Relaxed structures from a DFT study of Sb substituting for Cu at the Σ5 (310)[001] symmetric tilt grain boundary in fcc Cu; one Sb atom per 0.20 nm² of boundary, pulled along its normal at 0 K with the lateral lattice held, 40-site bicrystal 3.6 Å across at its narrowest with boundaries 12 Å apart

They can include metastable forms, forms that only their symmetry keeps from distorting, and reference structures, such as a clean host or a free molecule. Many lattices were held, and may come from another functional. Learned potentials proposed many of the starting structures, and made any amorphous part.

A periodic cell (38 Cu and 2 Sb atoms), relaxed in RPBE with the lattice held, which leaves a tensile stress of 7.4 GPa along z:
40
Lattice="3.6801 0 0 0 5.8187 0 0 0 26.1024" pbc="T T T"
Cu 0.917 0.943 0
Sb 2.758 4.681 0.002
Cu 0.917 3.106 1.392
Cu 2.757 1.367 1.929
Cu 0.917 5.481 2.541
Cu 2.757 3.729 3.189
Cu 0.918 1.978 3.759
Cu 2.757 0.255 4.391
Cu 0.917 4.336 4.978
Cu 2.757 2.595 5.619
Cu 0.917 0.866 6.22
Cu 2.757 4.953 6.83
Cu 0.917 3.225 7.431
Cu 2.757 1.484 8.072
Cu 0.917 5.563 8.658
Cu 2.757 3.841 9.292
Cu 0.918 2.092 9.862
Cu 2.757 0.339 10.505
Cu 0.918 4.454 11.123
Cu 2.758 2.711 11.659
Sb 0.918 1.134 13.049
Cu 2.758 4.871 13.056
Cu 2.758 2.705 14.443
Cu 0.918 4.444 14.982
Cu 2.758 0.331 15.593
Cu 0.918 2.083 16.241
Cu 2.758 3.834 16.811
Cu 0.918 5.557 17.443
Cu 2.758 1.477 18.029
Cu 0.918 3.218 18.67
Cu 2.758 4.947 19.271
Cu 0.918 0.861 19.882
Cu 2.758 2.59 20.482
Cu 0.918 4.331 21.123
Cu 2.758 0.252 21.71
Cu 0.918 1.975 22.343
Cu 2.758 3.724 22.912
Cu 0.918 5.478 23.557
Cu 2.758 1.363 24.173
Cu 0.918 3.106 24.71

A periodic cell (38 Cu and 2 Sb atoms), relaxed in RPBE with the lattice held, which leaves a tensile stress of 9.7 GPa along z:
40
Lattice="3.6801 0 0 0 5.8187 0 0 0 26.8208" pbc="T T T"
Sb 2.756 4.649 0.009
Cu 0.916 3.095 1.461
Cu 2.756 1.345 2.017
Cu 0.915 5.464 2.664
Cu 2.755 3.712 3.303
Cu 0.916 1.97 3.876
Cu 2.755 0.248 4.529
Cu 0.915 4.328 5.128
Cu 2.755 2.592 5.778
Cu 0.915 0.868 6.391
Cu 2.755 4.957 7.015
Cu 0.914 3.232 7.627
Cu 2.755 1.497 8.278
Cu 0.914 5.577 8.876
Cu 2.754 3.854 9.53
Cu 0.914 2.113 10.103
Cu 2.755 0.36 10.741
Cu 0.914 4.479 11.39
Cu 2.754 2.727 11.944
Sb 0.914 1.168 13.391
Cu 2.754 4.872 13.417
Cu 2.755 2.713 14.866
Cu 0.915 4.465 15.429
Cu 2.755 0.348 16.072
Cu 0.915 2.101 16.712
Cu 2.755 3.844 17.284
Cu 0.915 5.568 17.939
Cu 2.756 1.49 18.537
Cu 0.915 3.226 19.189
Cu 2.756 4.952 19.801
Cu 0.915 0.864 20.425
Cu 2.755 2.589 21.038
Cu 0.915 4.326 21.689
Cu 2.756 0.248 22.287
Cu 0.915 1.971 22.942
Cu 2.756 3.714 23.514
Cu 0.916 5.467 24.154
Cu 2.755 1.35 24.798
Cu 0.916 3.102 25.359
Cu 0.915 0.947 26.814

A periodic cell (38 Cu and 2 Sb atoms), relaxed in RPBE with the lattice held, which leaves a tensile stress of 11.3 GPa along z:
40
Lattice="3.6801 0 0 0 5.8187 0 0 0 27.5393" pbc="T T T"
Sb 2.753 4.632 0.038
Cu 0.913 3.087 1.553
Cu 2.753 1.322 2.118
Cu 0.913 5.444 2.813
Cu 2.753 3.692 3.429
Cu 0.913 1.957 4.005
Cu 2.753 0.236 4.677
Cu 0.913 4.313 5.287
Cu 2.753 2.583 5.943
Cu 0.913 0.861 6.566
Cu 2.753 4.953 7.198
Cu 0.913 3.231 7.82
Cu 2.753 1.501 8.478
Cu 0.913 5.578 9.086
Cu 2.753 3.857 9.756
Cu 0.913 2.122 10.333
Cu 2.753 0.369 10.954
Cu 0.913 4.491 11.645
Cu 2.753 2.728 12.208
Sb 0.913 1.184 13.717
Cu 2.753 4.846 13.793
Cu 2.754 2.691 15.311
Cu 0.915 4.457 15.896
Cu 2.755 0.343 16.579
Cu 0.915 2.097 17.199
Cu 2.755 3.836 17.773
Cu 0.915 5.563 18.447
Cu 2.755 1.491 19.054
Cu 0.915 3.226 19.713
Cu 2.755 4.953 20.335
Cu 0.915 0.865 20.967
Cu 2.755 2.593 21.589
Cu 0.915 4.328 22.248
Cu 2.755 0.254 22.855
Cu 0.915 1.982 23.528
Cu 2.755 3.721 24.103
Cu 0.915 5.476 24.726
Cu 2.755 1.361 25.405
Cu 0.914 3.127 25.989
Cu 0.914 0.97 27.501

A periodic cell (38 Cu and 2 Sb atoms), relaxed in RPBE with the lattice held, which leaves a tensile stress of 12.1 GPa along z:
40
Lattice="3.6801 0 0 0 5.8187 0 0 0 28.2577" pbc="T T T"
Sb 2.765 4.6 0.023
Cu 0.925 3.105 1.664
Cu 2.766 1.335 2.253
Cu 0.925 5.451 2.978
Cu 2.765 3.697 3.571
Cu 0.925 1.968 4.152
Cu 2.765 0.243 4.834
Cu 0.925 4.315 5.449
Cu 2.764 2.587 6.113
Cu 0.924 0.866 6.742
Cu 2.765 4.957 7.374
Cu 0.924 3.235 8.006
Cu 2.763 1.507 8.67
Cu 0.924 5.58 9.283
Cu 2.764 3.856 9.966
Cu 0.924 2.125 10.547
Cu 2.764 0.37 11.142
Cu 0.924 4.489 11.865
Cu 2.763 2.718 12.453
Sb 0.922 1.223 14.087
Cu 2.76 4.825 14.156
Cu 2.761 2.686 15.787
Cu 0.922 4.458 16.386
Cu 2.763 0.347 17.103
Cu 0.922 2.101 17.699
Cu 2.762 3.835 18.277
Cu 0.923 5.566 18.962
Cu 2.762 1.496 19.575
Cu 0.924 3.229 20.239
Cu 2.763 4.956 20.87
Cu 0.924 0.868 21.502
Cu 2.763 2.594 22.133
Cu 0.924 4.327 22.797
Cu 2.764 0.257 23.409
Cu 0.924 1.988 24.093
Cu 2.763 3.722 24.672
Cu 0.924 5.478 25.27
Cu 2.763 1.367 25.985
Cu 0.923 3.138 26.585
Cu 0.927 0.999 28.217
